Relaxed surfaces of TiTeCo (F-43m)

Miller indices refer to the conventional cell with roughly a = 5.8 Å. A slab's termination, or an adsorbate's site, needn't be the most stable one. Unless it was free, the lattice is the bulk crystal's, which may come from another functional.

A (111) slab (5 Co, 5 Te and 5 Ti atoms), relaxed in LDA with the first 5 atoms held:
15
Lattice="4.0877 0 0 -2.0438 3.54 0 0 0 29.7191" pbc="T T F"
Ti 0 2.36 12.356
Te 0 0 14.025
Co 0 2.36 14.86
Ti 2.044 1.18 15.694
Te 0 2.36 17.363
Te 0 2.36 7.196
Co 2.044 1.18 8.294
Ti 0 0 8.909
Te 2.044 1.18 10.669
Co 0 0 11.518
Co 2.044 1.18 18.202
Ti 0 0 19.038
Te 2.044 1.18 20.723
Co 0 0 21.476
Ti 0 2.36 22.23

A (110) slab (8 Co, 8 Te and 8 Ti atoms), relaxed in LDA:
24
Lattice="4.0877 0 0 0 5.7808 0 0 0 29.0069" pbc="T T F"
Te 0 2.947 7.15
Ti 0 0.08 7.496
Co 2.044 1.473 7.595
Ti 2.044 2.886 9.322
Co 0 4.343 9.398
Te 2.044 5.739 9.429
Te 0 2.854 11.391
Co 2.044 1.412 11.454
Ti 0 5.764 11.466
Co 0 4.318 13.418
Ti 2.044 2.879 13.474
Te 2.044 5.77 13.513
Te 0 2.88 15.494
Ti 0 5.769 15.533
Co 2.044 1.427 15.589
Ti 2.044 2.874 17.541
Co 0 4.302 17.552
Te 2.044 5.745 17.616
Co 2.044 1.453 19.609
Te 0 2.849 19.578
Ti 0 5.777 19.685
Co 0 4.364 21.411
Ti 2.044 2.97 21.511
Te 2.044 0.057 21.857

A (331) slab (10 Co, 10 Te and 10 Ti atoms), relaxed in LDA with the first 12 atoms held:
30
Lattice="4.0877 0 0 2.0438 8.9089 0 0 0 27.2991" pbc="T T F"
Te 4.088 3.751 11.329
Co 2.044 2.344 11.66
Ti 4.088 0.938 11.992
Te 2.044 7.033 12.655
Co 4.088 5.627 12.986
Ti 2.044 4.22 13.318
Te 2.044 1.407 13.981
Co 0 0 14.313
Ti 4.088 7.502 14.644
Te 4.088 4.689 15.307
Co 2.044 3.282 15.639
Ti 4.088 1.876 15.97
Te 4.088 2.866 7.196
Co 2.044 1.521 7.969
Ti 4.088 0.185 8.135
Te 2.044 6.201 8.497
Co 4.088 4.749 9.12
Ti 2.044 3.377 9.268
Te 2.044 0.458 10.056
Co 2.044 7.977 10.363
Ti 4.088 6.544 10.595
Te 2.044 7.952 16.64
Co 4.088 6.578 16.956
Ti 2.044 5.176 17.335
Te 2.044 2.28 17.945
Co 4.088 0.922 18.22
Ti 4.088 8.424 18.579
Co 2.044 4.21 19.345
Te 4.088 5.719 19.462
Ti 4.088 2.902 19.686

A (311) slab (18 Co, 18 Te and 18 Ti atoms), relaxed in LDA with the first 24 atoms held:
54
Lattice="7.0801 0 0 2.36 7.8273 0 0 0 29.9512" pbc="T T F"
Ti 1.18 1.779 12.143
Ti 2.36 5.693 12.143
Co 5.9 2.491 12.579
Co 7.08 6.404 12.579
Te 3.54 3.202 13.015
Te 4.72 7.116 13.015
Ti 4.72 0.712 13.886
Ti 5.9 4.625 13.886
Co 2.36 1.423 14.322
Co 3.54 5.337 14.322
Te 7.08 2.135 14.758
Te 8.26 6.048 14.758
Ti 2.36 3.558 15.629
Ti 3.54 7.472 15.629
Co 5.9 0.356 16.065
Co 7.08 4.269 16.065
Te 3.54 1.067 16.501
Te 4.72 4.981 16.501
Ti 5.9 2.491 17.372
Ti 7.08 6.404 17.372
Co 3.54 3.202 17.808
Co 4.72 7.116 17.808
Te 0 0 18.244
Te 1.18 3.914 18.244
Co 0.712 1.709 7.704
Te 5.535 2.605 7.656
Co 1.892 5.624 7.705
Te 6.715 6.518 7.656
Ti 6.832 0.094 8.663
Ti 8.012 4.008 8.663
Co 4.65 0.744 9.278
Co 5.83 4.658 9.277
Te 2.299 1.443 9.446
Te 3.48 5.357 9.446
Ti 4.68 2.864 10.382
Ti 5.861 6.778 10.382
Co 2.329 3.572 10.883
Co 3.51 7.486 10.884
Te 5.881 0.36 11.302
Te 7.061 4.274 11.302
Ti 2.358 1.53 19.206
Ti 3.441 5.358 19.193
Co 7.021 2.084 19.404
Co 8.235 6.071 19.46
Te 4.81 2.982 20.058
Te 5.943 6.702 20.053
Ti 5.936 0.501 20.915
Ti 7.535 3.751 20.907
Co 3.647 1.116 21.046
Co 4.342 5.159 21.056
Ti 1.5 0.237 21.424
Te 2.134 5.798 21.908
Ti 2.69 2.968 21.952
Te 7.345 2.01 23.042
